Relaxed structures from a DFT study of F on O's site in amorphous InGaZnO4 of low density (5.24 g/cm³)

They can include metastable forms and reference structures, such as a clean host or a free molecule. Learned potentials proposed many of the starting structures, and made any amorphous part.

A periodic cell (1 F, 24 Ga, 24 In, 95 O and 24 Zn atoms, charge +1), relaxed in r2SCAN:
168
Lattice="13.4899 0 0 0 13.4899 0 0 0 13.4899" pbc="T T T"
In 4.909 2.836 0.083
Ga 0.122 4.167 0.065
O 11.66 8.305 0.053
O 10.11 11.227 0.322
O 5.606 0.779 0.482
O 9.397 2.696 0.59
O 7.205 10.525 0.645
Zn 8.237 12.155 0.56
In 7.59 1.693 0.818
O 3.005 2.172 0.807
Ga 7.65 7.39 0.878
O 7.951 5.581 0.968
O 0.589 9.127 1.344
In 3.821 0.198 1.514
O 2.627 6.601 1.489
O 8.804 0.169 1.551
O 10.798 4.831 1.585
Zn 0.774 6.143 1.635
O 6.265 3.135 1.688
Ga 12.428 8.437 1.741
Zn 10.764 0.422 1.815
O 0.66 4.107 1.806
O 3.29 10.432 1.782
Zn 2.407 8.666 1.931
Ga 10.069 3.244 2.222
Ga 10.424 10.97 2.183
Ga 7.356 10.049 2.373
O 7.648 8.156 2.546
O 11.358 2.063 2.694
In 1.855 2.702 2.714
O 5.571 6.264 2.699
O 12.815 6.878 2.658
O 11.178 9.364 2.689
In 7.058 4.718 2.762
O 11.375 12.35 2.86
O 2.468 0.721 2.997
Ga 11.41 5.753 3.031
O 8.894 10.578 3.134
In 3.584 5.831 3.242
O 5.763 9.864 3.24
O 8.651 3.396 3.31
Ga 4.188 10.874 3.32
O 4.584 12.695 3.283
Ga 5.61 7.984 3.427
O 3.636 8 3.469
O 3.386 3.793 3.573
Zn 9.579 8.615 3.641
Ga 12.234 2.673 4.215
O 10.339 6.825 4.156
O 0.528 2.23 4.261
O 11.891 4.501 4.326
Ga 3.598 0.372 4.405
Zn 11.965 11.836 4.559
O 7.375 5.301 4.769
O 3.34 10.467 4.871
Zn 8.761 3.755 5.133
O 4.428 1.761 5.261
O 5.702 7.958 5.303
Zn 3.416 8.597 5.32
O 3.82 5.59 5.373
O 11.802 1.433 5.521
Ga 3.888 3.568 5.462
Zn 8.805 6.516 5.502
O 8.738 8.753 5.526
O 0.12 12.223 5.518
In 0.403 0.768 5.761
O 11.416 10.621 5.948
Zn 2.093 11.521 5.868
In 11.684 6.002 5.991
O 2.724 13.361 5.962
In 5.757 5.887 6.132
O 9.867 4.987 6.234
Ga 7.075 8.604 6.383
O 2.41 3.683 6.597
O 5.492 3.863 6.567
Ga 10.244 9.36 6.567
O 8.826 2.592 6.665
Zn 2.038 5.687 6.653
O 2.531 7.689 6.685
O 0.028 5.809 6.796
Zn 10.478 1.406 6.857
Zn 4.232 0.826 7.005
O 7.455 6.844 7.041
O 10.992 7.752 7.044
Zn 13.075 10.966 7.08
O 1.452 10.477 7.321
In 6.903 2.686 7.485
O 6.096 0.772 7.635
O 0.55 1.502 7.636
O 6.435 9.573 7.756
Ga 9.748 4.107 7.88
Ga 1.782 8.808 7.916
Ga 1.93 2.667 8.027
O 9.568 10.114 8.117
O 10.168 0.059 8.155
O 10.979 2.757 8.433
Zn 10.549 11.765 8.356
O 3.424 1.68 8.548
O 7.946 4.246 8.637
Zn 13.435 6.425 8.59
O 5.172 6.626 8.571
O 2.089 5.733 8.724
O 10.641 5.502 8.756
O 0.234 8.328 8.755
O 12.311 11.181 8.823
Zn 10.471 7.44 8.899
Zn 12.887 2.229 9.023
Zn 5.075 8.859 8.958
In 7.191 6.272 9.088
Ga 6.847 0.091 9.156
Ga 3.52 6.647 9.341
O 3.153 8.565 9.34
In 7.926 9.717 9.329
O 7.61 11.975 9.508
O 8.039 1.457 9.649
O 1.081 3.158 9.578
O 8.665 7.639 9.627
F 5.69 3.084 9.651
In 10.193 1.227 9.901
Ga 4.406 1.755 10.042
In 12.709 9.665 10.088
O 5.381 0.235 10.337
Zn 11.228 4.602 10.302
O 12.999 5.634 10.366
O 6.319 8.799 10.404
O 12.179 1.288 10.568
In 7.82 3.308 10.64
In 1.464 4.887 10.621
O 11.129 8.33 10.654
O 9.907 3.213 11.053
O 7.539 5.475 11.075
Ga 8.468 12.136 11.123
O 10.139 12.858 11.136
O 3.003 6.38 11.157
Zn 2.217 8.361 11.176
Zn 9.018 6.866 11.404
O 8.61 10.298 11.377
O 0.36 8.556 11.517
O 3.838 2.171 11.704
O 10.577 5.814 11.895
In 12.387 7.024 11.955
O 12.082 10.735 12.019
O 5.205 10.897 12.173
Ga 12.55 1.44 12.324
O 1.57 10.965 12.305
In 5.451 12.954 12.276
O 1.549 3.851 12.421
In 6.681 9.393 12.352
O 7.544 13.021 12.416
O 0.889 0.988 12.471
O 6.87 3.031 12.501
In 10.27 9.422 12.453
Ga 11.185 12.252 12.545
Zn 1.491 12.753 12.463
Ga 2.244 2.198 12.584
O 12.242 3.149 12.933
In 6.641 5.173 12.9
O 8.602 8.097 12.928
O 3.145 8.6 12.867
In 10.338 4.128 13.012
Zn 0.195 9.811 13.051
O 4.655 4.866 13.2
In 3.857 6.731 13.208
In 3.445 10.618 13.211
O 3.408 12.825 13.171
O 0.003 5.96 13.326
O 6.019 7.475 13.351
O 11.784 0.202 13.467

A periodic cell (1 F, 24 Ga, 24 In, 95 O and 24 Zn atoms, charge +1), relaxed in HSE06:
168
Lattice="13.4899 0 0 0 13.4899 0 0 0 13.4899" pbc="T T T"
Ga 0.114 4.152 0.05
O 11.649 8.303 0.049
In 4.92 2.854 0.066
O 10.117 11.229 0.335
O 5.614 0.797 0.469
O 9.374 2.714 0.581
Zn 8.245 12.17 0.554
O 7.242 10.519 0.657
O 3.024 2.194 0.8
In 7.582 1.709 0.855
O 7.922 5.592 0.944
Ga 7.641 7.401 0.858
O 0.573 9.133 1.344
In 3.844 0.229 1.512
O 2.628 6.594 1.492
O 8.797 0.187 1.554
O 10.784 4.826 1.588
Zn 0.774 6.121 1.611
O 6.25 3.132 1.695
Ga 12.423 8.428 1.733
Zn 10.771 0.405 1.83
O 0.669 4.085 1.782
O 3.278 10.434 1.795
Zn 2.393 8.671 1.932
Ga 10.065 3.235 2.208
Ga 10.422 10.957 2.19
Ga 7.364 10.044 2.382
O 7.644 8.155 2.529
O 12.818 6.867 2.635
O 11.345 2.059 2.697
In 1.854 2.705 2.717
In 7.075 4.718 2.724
O 5.577 6.255 2.723
O 11.173 9.35 2.682
O 11.375 12.328 2.872
O 2.504 0.749 2.989
Ga 11.424 5.742 3.024
O 8.897 10.568 3.147
In 3.591 5.832 3.232
O 5.758 9.866 3.216
O 8.643 3.377 3.287
Ga 4.19 10.883 3.317
O 4.587 12.702 3.269
Ga 5.606 7.991 3.412
O 3.639 7.991 3.462
O 3.352 3.811 3.583
Zn 9.586 8.602 3.645
O 0.519 2.2 4.243
Ga 12.233 2.667 4.207
O 10.377 6.816 4.164
O 11.906 4.495 4.317
Ga 3.617 0.382 4.402
Zn 11.984 11.802 4.564
O 7.432 5.31 4.712
O 3.343 10.464 4.861
Zn 8.78 3.749 5.108
O 4.426 1.774 5.269
O 5.732 7.952 5.276
Zn 3.397 8.593 5.305
O 3.848 5.598 5.352
O 11.796 1.445 5.523
Ga 3.885 3.579 5.458
Zn 8.839 6.516 5.518
O 8.747 8.722 5.541
O 0.126 12.229 5.527
In 0.372 0.765 5.756
Zn 2.118 11.522 5.884
In 5.809 5.864 5.996
In 11.691 5.998 5.973
O 11.434 10.588 5.954
O 2.765 13.346 5.952
O 9.888 4.97 6.232
Ga 7.077 8.582 6.388
O 5.522 3.879 6.523
O 8.81 2.588 6.644
O 2.43 3.708 6.611
Ga 10.252 9.345 6.577
Zn 2.039 5.705 6.674
O 2.517 7.702 6.686
O 0.015 5.817 6.797
Zn 10.46 1.401 6.855
Zn 4.236 0.81 7.01
O 7.419 6.802 7.025
O 10.977 7.727 7.045
Zn 13.094 10.954 7.094
O 1.474 10.481 7.333
In 6.895 2.687 7.452
O 0.568 1.502 7.613
O 6.106 0.787 7.652
O 6.447 9.548 7.753
Ga 9.737 4.09 7.875
Ga 1.795 8.815 7.937
Ga 1.937 2.67 8.018
O 9.562 10.108 8.112
O 10.184 0.057 8.164
O 10.969 2.75 8.428
Zn 10.552 11.757 8.352
O 3.423 1.68 8.549
O 7.93 4.206 8.63
Zn 13.444 6.452 8.587
O 2.092 5.754 8.749
O 5.184 6.68 8.731
O 0.229 8.351 8.75
O 10.56 5.492 8.783
O 12.31 11.163 8.831
Zn 10.427 7.429 8.897
Zn 12.895 2.206 9.009
Zn 5.093 8.832 8.989
In 7.194 6.223 9.063
Ga 6.851 0.102 9.174
In 7.922 9.735 9.327
Ga 3.509 6.658 9.406
O 3.137 8.57 9.366
O 1.068 3.18 9.544
O 7.625 11.989 9.504
O 8.613 7.638 9.612
O 8.052 1.438 9.697
F 5.686 3.069 9.655
In 10.2 1.226 9.902
Ga 4.402 1.751 10.043
In 12.683 9.65 10.091
O 5.374 0.231 10.344
Zn 11.208 4.616 10.307
O 12.985 5.646 10.358
O 6.321 8.941 10.433
O 12.178 1.296 10.568
In 7.824 3.293 10.648
In 1.434 4.887 10.613
O 11.111 8.319 10.656
O 9.902 3.21 11.056
O 7.546 5.46 11.056
Ga 8.478 12.141 11.119
O 2.955 6.378 11.197
Zn 2.2 8.382 11.205
O 10.138 12.879 11.158
Zn 9.011 6.869 11.389
O 8.643 10.311 11.375
O 0.334 8.557 11.517
O 3.835 2.179 11.699
O 10.569 5.809 11.909
In 12.371 7.022 11.959
O 12.065 10.731 12.019
Ga 12.558 1.429 12.322
O 5.201 10.917 12.256
O 1.579 10.967 12.323
In 5.449 12.959 12.282
O 1.522 3.836 12.392
In 6.691 9.43 12.373
O 7.532 12.995 12.408
O 0.899 0.994 12.464
O 6.863 3.059 12.502
In 10.268 9.423 12.456
Zn 1.517 12.76 12.471
Ga 2.251 2.204 12.588
Ga 11.18 12.248 12.552
O 12.232 3.13 12.942
In 6.634 5.197 12.863
O 8.602 8.102 12.918
O 3.144 8.605 12.889
In 10.342 4.116 13.006
Zn 0.186 9.822 13.047
O 4.665 4.886 13.201
In 3.847 6.737 13.211
In 3.436 10.622 13.238
O 3.414 12.837 13.196
O 13.469 5.939 13.314
O 6.017 7.489 13.336
O 11.804 0.188 13.466

A periodic cell (1 F, 24 Ga, 24 In, 95 O and 24 Zn atoms, charge -1), relaxed in r2SCAN:
168
Lattice="13.4899 0 0 0 13.4899 0 0 0 13.4899" pbc="T T T"
Ga 0.053 4.197 0.006
In 5.094 2.979 0.104
O 6.03 7.871 0.115
O 11.585 8.285 0.071
O 10.144 11.21 0.287
O 5.644 0.724 0.52
In 4.308 6.798 0.51
O 9.462 2.649 0.571
O 7.213 10.605 0.582
Zn 8.287 12.17 0.555
In 7.642 1.637 0.707
O 3.128 2.285 0.821
Ga 7.662 7.253 0.785
O 8.141 5.54 0.945
O 0.51 9.146 1.377
O 8.88 0.163 1.531
In 3.884 0.275 1.526
O 10.904 4.772 1.582
Zn 0.704 6.056 1.703
O 2.543 6.493 1.715
Ga 12.374 8.4 1.75
Zn 10.829 0.39 1.788
O 6.332 3.013 1.772
O 0.607 4.034 1.751
O 3.198 10.523 1.848
Zn 2.354 8.693 1.891
Ga 10.141 3.183 2.196
Ga 10.414 10.941 2.154
Ga 7.349 10.003 2.262
O 5.441 6.298 2.487
O 7.641 8.119 2.505
In 7.139 4.716 2.588
O 11.425 2.012 2.696
In 1.882 2.738 2.703
O 12.76 6.862 2.692
O 11.135 9.334 2.709
O 11.41 12.297 2.826
O 2.493 0.761 2.984
Ga 11.359 5.726 3.058
O 8.855 10.591 3.053
O 5.768 9.885 3.17
O 8.748 3.441 3.282
Ga 4.209 10.905 3.321
O 4.603 12.724 3.311
In 3.537 5.857 3.433
Ga 5.657 7.999 3.364
O 3.679 8.057 3.447
Zn 9.505 8.597 3.611
O 3.383 3.794 3.657
Ga 12.251 2.676 4.223
O 10.271 6.79 4.153
O 0.55 2.248 4.264
O 11.902 4.498 4.348
Ga 3.601 0.388 4.407
Zn 11.988 11.781 4.525
O 7.268 5.25 4.652
O 3.388 10.518 4.899
Zn 8.674 3.655 5.11
O 5.807 7.906 5.215
Zn 3.276 8.647 5.247
O 4.459 1.734 5.299
Zn 8.75 6.378 5.371
O 11.806 1.439 5.527
Ga 3.915 3.532 5.518
O 3.798 5.592 5.48
O 8.796 8.857 5.483
O 0.123 12.226 5.483
In 0.406 0.768 5.746
Zn 2.077 11.541 5.845
O 11.462 10.597 5.94
O 2.687 13.387 5.949
In 11.618 5.959 6.047
O 9.818 4.902 6.207
In 5.759 5.895 6.166
Ga 7.156 8.584 6.302
O 2.272 7.698 6.474
O 8.782 2.499 6.621
O 2.405 3.63 6.605
O 5.517 3.85 6.583
Zn 1.959 5.654 6.632
Ga 10.275 9.354 6.57
O 13.448 5.715 6.835
Zn 10.463 1.38 6.851
O 7.567 6.82 6.946
Zn 4.223 0.782 7.026
O 11.004 7.742 7.067
Zn 13.074 10.974 7.083
O 1.444 10.498 7.293
In 6.902 2.627 7.519
O 6.077 0.707 7.642
O 0.518 1.455 7.642
O 6.546 9.581 7.665
Ga 9.73 4.089 7.882
Ga 1.782 8.813 7.855
Ga 1.908 2.612 8.022
O 9.639 10.108 8.143
O 10.196 0.054 8.184
O 5.198 6.69 8.31
O 10.948 2.737 8.413
Zn 10.593 11.769 8.428
O 3.367 1.59 8.572
O 7.958 4.208 8.615
O 2.071 5.787 8.642
Zn 13.407 6.456 8.586
O 10.671 5.484 8.719
O 0.254 8.342 8.755
Zn 5.13 8.925 8.814
Zn 10.459 7.428 8.934
O 12.368 11.195 8.853
Zn 12.848 2.235 9.003
In 7.198 6.236 8.989
O 3.26 8.604 9.042
Ga 6.826 0.09 9.193
Ga 3.516 6.746 9.19
In 7.958 9.699 9.299
F 5.694 2.935 9.54
O 1.034 3.183 9.523
O 7.619 11.977 9.49
O 8.015 1.477 9.636
O 8.641 7.608 9.625
In 10.16 1.264 9.917
Ga 4.359 1.689 10.062
In 12.784 9.658 10.103
Zn 11.182 4.626 10.334
O 5.333 0.174 10.356
O 12.98 5.656 10.381
O 6.296 8.884 10.353
In 1.465 4.905 10.539
O 12.163 1.316 10.575
O 11.171 8.356 10.624
In 7.77 3.343 10.732
O 7.291 5.46 11.005
O 2.976 6.44 11.046
O 9.86 3.257 11.06
In 4.989 5.131 11.132
Ga 8.485 12.136 11.097
O 10.156 12.86 11.117
O 8.63 10.303 11.336
Zn 8.75 6.754 11.443
O 0.347 8.546 11.626
O 3.849 2.322 11.672
Zn 2.088 7.925 11.843
O 10.475 5.865 11.859
In 12.319 7.019 11.97
O 12.09 10.73 11.999
O 5.129 10.896 12.186
Ga 12.553 1.516 12.328
In 6.68 9.459 12.322
In 5.459 12.95 12.32
O 6.845 2.644 12.432
O 1.489 3.888 12.366
In 10.245 9.388 12.4
O 7.56 12.995 12.394
O 0.914 1.082 12.542
O 1.531 11.016 12.453
Ga 11.206 12.255 12.523
Ga 2.298 2.298 12.642
Zn 1.497 12.824 12.594
O 12.146 3.23 12.865
O 8.563 8.103 12.863
In 10.138 4.267 13.071
Zn 0.111 9.879 13.107
O 4.653 4.966 13.178
O 3.405 12.857 13.212
O 13.482 6.01 13.349
O 3.148 8.475 13.346
In 3.417 10.607 13.276
O 11.832 0.203 13.439

A periodic cell (1 F, 24 Ga, 24 In, 95 O and 24 Zn atoms, charge -1), relaxed in HSE06:
168
Lattice="13.4899 0 0 0 13.4899 0 0 0 13.4899" pbc="T T T"
In 5.097 3.004 0.088
O 6.018 7.895 0.129
O 11.575 8.271 0.062
O 10.141 11.21 0.299
O 5.655 0.727 0.508
In 4.312 6.808 0.53
O 9.442 2.673 0.56
O 7.221 10.604 0.601
Zn 8.281 12.184 0.551
In 7.629 1.664 0.724
O 3.144 2.3 0.802
Ga 7.644 7.283 0.811
O 8.09 5.58 1.009
O 0.483 9.159 1.383
O 8.869 0.188 1.518
In 3.908 0.306 1.519
O 10.877 4.771 1.583
O 0.646 4.031 1.723
Zn 0.702 6.053 1.686
O 2.54 6.517 1.739
Ga 12.352 8.401 1.741
Zn 10.824 0.386 1.801
O 6.308 3.026 1.766
O 3.195 10.51 1.848
Zn 2.333 8.698 1.887
Ga 10.102 3.195 2.19
Ga 10.397 10.943 2.166
Ga 7.34 10.029 2.288
O 5.422 6.327 2.501
O 7.638 8.154 2.523
In 7.114 4.718 2.599
O 11.382 2.024 2.7
In 1.893 2.752 2.709
O 12.747 6.859 2.667
O 11.1 9.322 2.692
O 11.404 12.287 2.838
O 2.534 0.801 2.975
Ga 11.356 5.723 3.051
O 8.841 10.628 3.069
O 5.754 9.9 3.18
O 8.708 3.418 3.273
Ga 4.196 10.918 3.317
O 4.6 12.733 3.294
In 3.539 5.878 3.446
Ga 5.642 8.02 3.387
O 3.673 8.065 3.47
Zn 9.485 8.59 3.618
O 3.364 3.824 3.668
O 0.529 2.227 4.229
Ga 12.236 2.679 4.208
O 10.273 6.774 4.163
O 11.908 4.501 4.336
Ga 3.627 0.406 4.4
Zn 11.994 11.774 4.538
O 7.253 5.231 4.655
O 3.356 10.54 4.882
Zn 8.651 3.628 5.101
O 5.85 7.894 5.219
Zn 3.193 8.68 5.228
O 4.476 1.75 5.298
Zn 8.743 6.341 5.37
O 11.8 1.458 5.526
Ga 3.917 3.544 5.519
O 3.804 5.605 5.483
O 8.809 8.863 5.496
O 0.121 12.251 5.494
In 0.379 0.785 5.731
Zn 2.081 11.573 5.864
O 2.719 13.399 5.934
In 11.6 5.954 6.038
O 11.475 10.591 5.96
O 9.824 4.867 6.195
In 5.758 5.904 6.169
Ga 7.179 8.571 6.317
O 2.222 7.719 6.463
O 8.752 2.475 6.611
O 2.404 3.626 6.594
O 5.517 3.865 6.582
Zn 1.938 5.657 6.622
Ga 10.286 9.348 6.578
Zn 10.441 1.371 6.844
O 13.423 5.725 6.822
Zn 4.237 0.775 7.023
O 7.572 6.8 6.95
O 11.003 7.731 7.068
Zn 13.089 10.981 7.104
O 1.46 10.513 7.304
In 6.884 2.635 7.505
O 0.537 1.443 7.623
O 6.093 0.718 7.659
O 6.569 9.566 7.676
Ga 9.722 4.069 7.873
Ga 1.786 8.827 7.862
Ga 1.918 2.603 8.008
O 10.219 0.045 8.186
O 9.64 10.09 8.152
O 5.217 6.682 8.328
O 10.942 2.728 8.405
Zn 10.596 11.753 8.427
O 3.374 1.588 8.567
O 7.955 4.178 8.607
O 2.078 5.792 8.619
Zn 13.418 6.482 8.565
O 10.63 5.48 8.706
O 0.262 8.363 8.766
Zn 5.147 8.931 8.835
Zn 10.427 7.424 8.931
O 12.369 11.179 8.873
Zn 12.858 2.207 8.986
In 7.211 6.201 8.989
O 3.275 8.596 9.018
Ga 6.844 0.092 9.206
Ga 3.521 6.742 9.182
In 7.964 9.695 9.313
F 5.704 2.912 9.538
O 1.03 3.195 9.486
O 7.641 11.98 9.486
O 8.614 7.597 9.636
O 8.038 1.456 9.684
In 10.175 1.251 9.91
Ga 4.371 1.676 10.053
In 12.767 9.645 10.116
Zn 11.178 4.645 10.308
O 5.339 0.16 10.357
O 12.982 5.667 10.363
O 6.3 8.945 10.378
In 1.457 4.908 10.503
O 12.169 1.312 10.569
O 11.165 8.345 10.631
In 7.792 3.325 10.748
O 9.882 3.246 11.05
O 7.324 5.427 10.992
O 2.936 6.438 11.015
In 4.997 5.144 11.133
Ga 8.494 12.13 11.095
O 10.156 12.866 11.136
O 8.649 10.301 11.341
Zn 8.753 6.732 11.466
O 0.336 8.541 11.63
O 3.86 2.295 11.662
Zn 2.085 7.923 11.844
O 10.493 5.84 11.871
In 12.319 7.015 11.968
O 12.077 10.72 12.009
O 5.128 10.902 12.226
Ga 12.583 1.479 12.317
O 1.505 3.875 12.319
In 6.682 9.474 12.344
In 5.46 12.948 12.322
O 6.847 2.655 12.442
In 10.239 9.377 12.41
O 7.548 12.965 12.382
O 0.941 1.071 12.518
O 1.555 11.004 12.454
Ga 11.198 12.244 12.534
Ga 2.317 2.295 12.627
Zn 1.54 12.816 12.587
O 12.198 3.19 12.879
O 8.556 8.098 12.872
In 10.248 4.199 13.037
Zn 0.117 9.885 13.101
O 4.648 4.989 13.18
O 3.423 12.851 13.238
O 13.479 5.99 13.332
O 3.145 8.466 13.348
In 3.422 10.597 13.29
O 11.854 0.184 13.435
Ga 0.102 4.186 13.472

A periodic cell (24 Ga, 24 In, 96 O and 24 Zn atoms), relaxed in r2SCAN:
168
Lattice="13.4899 0 0 0 13.4899 0 0 0 13.4899" pbc="T T T"
In 5.08 3.039 0.025
Ga 0.027 4.17 0.033
O 11.722 8.324 0.042
O 6.061 7.922 0.255
O 10.157 11.209 0.318
In 4.314 6.816 0.383
O 5.652 0.744 0.545
O 9.449 2.67 0.595
Zn 8.301 12.208 0.612
O 7.243 10.636 0.72
In 7.621 1.669 0.775
Ga 7.702 7.267 0.848
O 3.125 2.331 0.858
O 8.162 5.543 0.929
O 0.604 9.08 1.399
In 3.907 0.318 1.547
O 8.87 0.196 1.6
O 10.898 4.782 1.606
Zn 0.774 6.091 1.63
O 2.62 6.552 1.683
Zn 10.824 0.389 1.816
O 6.249 3.067 1.758
O 0.648 4.066 1.764
Ga 12.441 8.386 1.758
O 3.303 10.347 1.848
Zn 2.377 8.636 2.063
Ga 10.14 3.189 2.212
Ga 10.447 10.926 2.173
Ga 7.388 9.985 2.379
O 5.43 6.268 2.518
In 7.149 4.716 2.557
O 7.669 8.09 2.588
O 11.418 2.015 2.725
In 1.879 2.726 2.715
O 12.834 6.843 2.695
O 11.19 9.318 2.694
O 11.412 12.297 2.855
O 2.513 0.762 3.013
Ga 11.431 5.717 3.061
O 8.927 10.526 3.151
O 8.717 3.409 3.284
O 5.792 9.841 3.264
Ga 4.216 10.857 3.349
O 4.581 12.672 3.313
Ga 5.657 7.96 3.362
In 3.522 5.841 3.455
O 3.65 7.989 3.622
O 3.379 3.789 3.696
Zn 9.576 8.596 3.652
O 10.359 6.816 4.175
O 0.553 2.241 4.287
Ga 12.25 2.658 4.25
Ga 3.617 0.345 4.427
O 11.892 4.48 4.377
Zn 11.988 11.773 4.548
O 7.322 5.321 4.595
O 3.417 10.468 4.947
Zn 8.734 3.676 5.106
O 4.524 1.671 5.293
O 5.736 7.903 5.267
Zn 8.755 6.475 5.373
Ga 3.932 3.433 5.518
Zn 3.691 8.626 5.492
O 0.142 12.197 5.495
O 11.83 1.431 5.573
O 3.712 5.551 5.574
O 8.737 8.718 5.584
In 0.43 0.751 5.767
Zn 2.108 11.533 5.836
In 5.782 5.78 5.989
In 11.601 6.02 6.016
O 11.449 10.583 5.952
O 2.703 13.387 5.979
O 9.787 4.985 6.207
Ga 7.068 8.558 6.417
O 5.549 3.805 6.55
O 2.4 3.378 6.592
Zn 1.823 5.242 6.615
Ga 10.252 9.366 6.613
O 8.825 2.56 6.652
O 0.009 5.904 6.688
Zn 10.475 1.371 6.887
O 7.394 6.754 6.966
Zn 4.269 0.782 7.062
O 11.027 7.777 7.104
O 3.051 7.918 7.139
Zn 13.075 11.002 7.103
O 1.49 10.624 7.385
In 6.949 2.666 7.628
O 6.115 0.751 7.679
O 0.537 1.303 7.716
Ga 9.778 4.085 7.854
O 6.419 9.419 7.859
Ga 1.953 2.417 8.101
Ga 1.917 9.05 8.093
O 9.56 10.165 8.13
O 10.163 0.078 8.238
O 10.986 2.744 8.431
O 1.968 5.726 8.528
Zn 13.469 6.519 8.523
Zn 10.571 11.793 8.481
O 8.04 4.242 8.633
O 3.489 1.588 8.653
O 10.729 5.492 8.678
O 0.329 8.408 8.723
Ga 3.369 6.847 8.821
O 12.335 11.167 8.855
Zn 12.854 2.181 9.022
In 7.337 6.228 8.97
O 5.176 6.426 8.983
Zn 10.537 7.426 8.973
Ga 6.835 0.1 9.233
Zn 5.075 8.941 9.251
In 7.968 9.701 9.378
O 1.041 3.143 9.503
O 7.99 1.542 9.595
O 8.708 7.624 9.643
O 3.174 8.68 9.573
O 7.601 11.976 9.551
O 5.598 3.43 9.857
In 10.141 1.312 9.959
Ga 4.537 1.926 10.118
In 12.826 9.678 10.138
Zn 11.154 4.648 10.327
O 13.001 5.678 10.317
O 5.399 0.315 10.417
In 1.45 4.866 10.514
O 12.146 1.331 10.615
O 11.226 8.36 10.632
O 6.409 8.856 10.55
In 7.679 3.362 10.754
O 3.103 6.206 10.807
In 5.054 5.256 10.885
O 7.215 5.539 11
O 9.804 3.301 11.06
Ga 8.499 12.141 11.148
O 10.166 12.875 11.14
Zn 2.363 8.063 11.384
O 8.684 10.311 11.386
Zn 8.734 6.796 11.489
O 0.48 8.49 11.544
O 3.832 2.305 11.758
O 10.475 5.887 11.857
In 12.392 7.016 11.934
O 12.125 10.723 12.013
O 5.176 10.929 12.215
In 5.453 12.993 12.34
Ga 12.547 1.496 12.37
O 1.439 3.862 12.355
In 10.306 9.39 12.431
O 7.565 12.979 12.443
O 6.887 2.646 12.499
In 6.735 9.52 12.476
O 1.56 10.992 12.463
Ga 11.227 12.243 12.538
O 0.905 1.056 12.603
Ga 2.273 2.29 12.684
Zn 1.518 12.8 12.651
O 12.116 3.204 12.911
O 4.726 5.037 12.924
O 8.611 8.123 12.936
O 3.273 8.435 13.031
In 10.125 4.279 13.076
Zn 0.224 9.746 13.082
In 3.446 10.549 13.27
O 3.415 12.82 13.282
O 13.429 5.971 13.36
O 11.821 0.189 13.476
